Relaxed structures: WRu4Al3

A uniaxial stress strained WRu4Al3 along [100]. Positive strain is tensile. Indices refer to the conventional cell of the ordered crystal (I4/mmm). On the cubic axes of the simpler crystal in which Al and W aren't told apart, [100] is of the type <110>. The atoms and the rest of the lattice relaxed, so that the only stress is the imposed one.

WRu4Al3 (I4/mmm), -0.75% uniaxial strain along [100], relaxed in r2SCAN:
{"group": "Immm", "cell": {"a": 4.231, "b": 4.271, "c": 12.058}, "sites": [["Al", "2c", 0, 0, 0.5], ["Al", "4i", 0, 0, 0.2524], ["Ru", "4j", 0, 0.5, 0.1256], ["Ru", "4j", 0, 0.5, 0.3743], ["W", "2a", 0, 0, 0]]}

WRu4Al3 (I4/mmm), -1.5% uniaxial strain along [100], relaxed in r2SCAN:
{"group": "Immm", "cell": {"a": 4.199, "b": 4.28, "c": 12.085}, "sites": [["Al", "2c", 0, 0, 0.5], ["Al", "4i", 0, 0, 0.2524], ["Ru", "4j", 0, 0.5, 0.1255], ["Ru", "4j", 0, 0.5, 0.3743], ["W", "2a", 0, 0, 0]]}

WRu4Al3 (I4/mmm), -2.25% uniaxial strain along [100], relaxed in r2SCAN:
{"group": "Immm", "cell": {"a": 4.167, "b": 4.289, "c": 12.114}, "sites": [["Al", "2c", 0, 0, 0.5], ["Al", "4i", 0, 0, 0.2524], ["Ru", "4j", 0, 0.5, 0.1254], ["Ru", "4j", 0, 0.5, 0.3742], ["W", "2a", 0, 0, 0]]}

WRu4Al3 (I4/mmm), -2.25% uniaxial strain along [100], other dimensions held, relaxed in r2SCAN:
{"group": "Immm", "cell": {"a": 4.167, "b": 4.263, "c": 12.032}, "sites": [["Al", "2c", 0, 0, 0.5], ["Al", "4i", 0, 0, 0.2523], ["Ru", "4j", 0, 0.5, 0.1257], ["Ru", "4j", 0, 0.5, 0.374], ["W", "2a", 0, 0, 0]]}
